Relaxed surfaces of Ti2NbTl (Cmcm)

Miller indices refer to the conventional cell with roughly a = 6.2 Å, b = 9.8 Å, c = 4.8 Å. A slab's termination, or an adsorbate's site, needn't be the most stable one. Unless it was free, the lattice is the bulk crystal's, which may come from another functional.

A (110) slab (6 Nb, 12 Ti and 6 Tl atoms), relaxed in r2SCAN:
24
Lattice="4.7619 0 0 0 5.7987 0 0 0 29.0437" pbc="T T F"
Tl 3.571 4.704 7.353
Ti 3.571 1.761 7.456
Ti 1.19 3.422 8.413
Nb 1.19 0.782 8.592
Ti 3.571 0.099 9.948
Nb 3.571 2.806 9.914
Tl 1.19 4.561 11.043
Ti 1.19 1.734 11.106
Tl 3.571 1.264 12.694
Ti 3.571 4.108 12.672
Nb 1.19 3.038 13.833
Ti 1.19 5.764 13.753
Nb 3.571 5.133 15.21
Ti 3.571 2.407 15.291
Tl 1.19 1.108 16.35
Ti 1.19 4.063 16.371
Ti 3.571 0.638 17.938
Tl 3.571 3.611 18
Ti 1.19 2.274 19.095
Nb 1.19 5.365 19.13
Nb 3.571 1.59 20.452
Ti 3.571 4.75 20.631
Ti 1.19 0.612 21.588
Tl 1.19 3.467 21.691

A (010) slab (6 Nb, 12 Ti and 6 Tl atoms), relaxed in r2SCAN:
24
Lattice="4.7619 0 0 0 6.3036 0 0 0 27.5088" pbc="T T F"
Tl 1.19 0 7.262
Nb 1.19 3.152 7.758
Ti 3.571 1.658 7.901
Ti 3.571 4.645 7.901
Ti 1.19 1.605 9.901
Ti 1.19 4.699 9.901
Nb 3.571 3.152 10.173
Tl 3.571 0 10.351
Tl 1.19 3.152 12.28
Nb 1.19 0 12.502
Ti 3.571 1.542 12.751
Ti 3.571 4.761 12.751
Ti 1.19 1.542 14.758
Ti 1.19 4.761 14.758
Nb 3.571 0 15.007
Tl 3.571 3.152 15.229
Tl 1.19 0 17.158
Nb 1.19 3.152 17.335
Ti 3.571 1.605 17.607
Ti 3.571 4.699 17.607
Ti 1.19 1.658 19.608
Ti 1.19 4.645 19.608
Nb 3.571 3.152 19.751
Tl 3.571 0 20.247

A (001) slab (6 Nb, 12 Ti and 6 Tl atoms), relaxed in r2SCAN:
24
Lattice="5.7987 0 0 -2.3725 5.2912 0 0 0 26.6848" pbc="T T F"
Tl -1.246 4.562 7.174
Ti -0.01 1.96 7.478
Nb 2.644 2.043 7.53
Ti 1.634 4.498 7.478
Ti 1.712 0.805 9.723
Ti 3.392 3.399 9.723
Tl 4.551 0.808 9.819
Nb 0.638 3.342 9.783
Tl -1.144 4.495 12.127
Ti 0.034 1.908 12.173
Nb 2.767 1.963 12.165
Ti 1.699 4.48 12.173
Ti 1.727 0.812 14.512
Nb 0.659 3.328 14.52
Ti 3.392 3.383 14.512
Tl 4.57 0.796 14.557
Nb 2.788 1.949 16.902
Tl -1.124 4.483 16.866
Ti 0.034 1.892 16.962
Ti 1.714 4.486 16.962
Ti 1.793 0.793 19.207
Nb 0.782 3.249 19.155
Ti 3.436 3.331 19.207
Tl 4.672 0.73 19.51

A (100) slab (8 Nb, 16 Ti and 8 Tl atoms), relaxed in r2SCAN:
32
Lattice="4.7619 0 0 0 9.7348 0 0 0 27.3382" pbc="T T F"
Ti 1.19 0.955 7.533
Ti 3.571 8.78 7.533
Tl 1.19 3.418 8.886
Tl 3.571 6.317 8.886
Nb 3.571 1.175 8.969
Nb 1.19 8.56 8.969
Ti 1.19 1.03 10.507
Ti 3.571 3.867 10.46
Ti 1.19 5.868 10.46
Ti 3.571 8.705 10.507
Tl 3.571 1.518 12.119
Nb 1.19 3.634 12.061
Nb 3.571 6.1 12.061
Tl 1.19 8.217 12.119
Ti 3.571 3.907 13.626
Ti 1.19 5.828 13.626
Ti 1.19 0.96 13.712
Ti 3.571 8.775 13.712
Tl 1.19 3.35 15.219
Tl 3.571 6.385 15.219
Nb 3.571 1.233 15.277
Nb 1.19 8.502 15.277
Ti 3.571 3.837 16.831
Ti 1.19 5.897 16.831
Ti 1.19 1.001 16.878
Ti 3.571 8.734 16.878
Nb 1.19 3.693 18.37
Nb 3.571 6.042 18.37
Tl 3.571 1.449 18.452
Tl 1.19 8.286 18.452
Ti 3.571 3.912 19.805
Ti 1.19 5.822 19.805
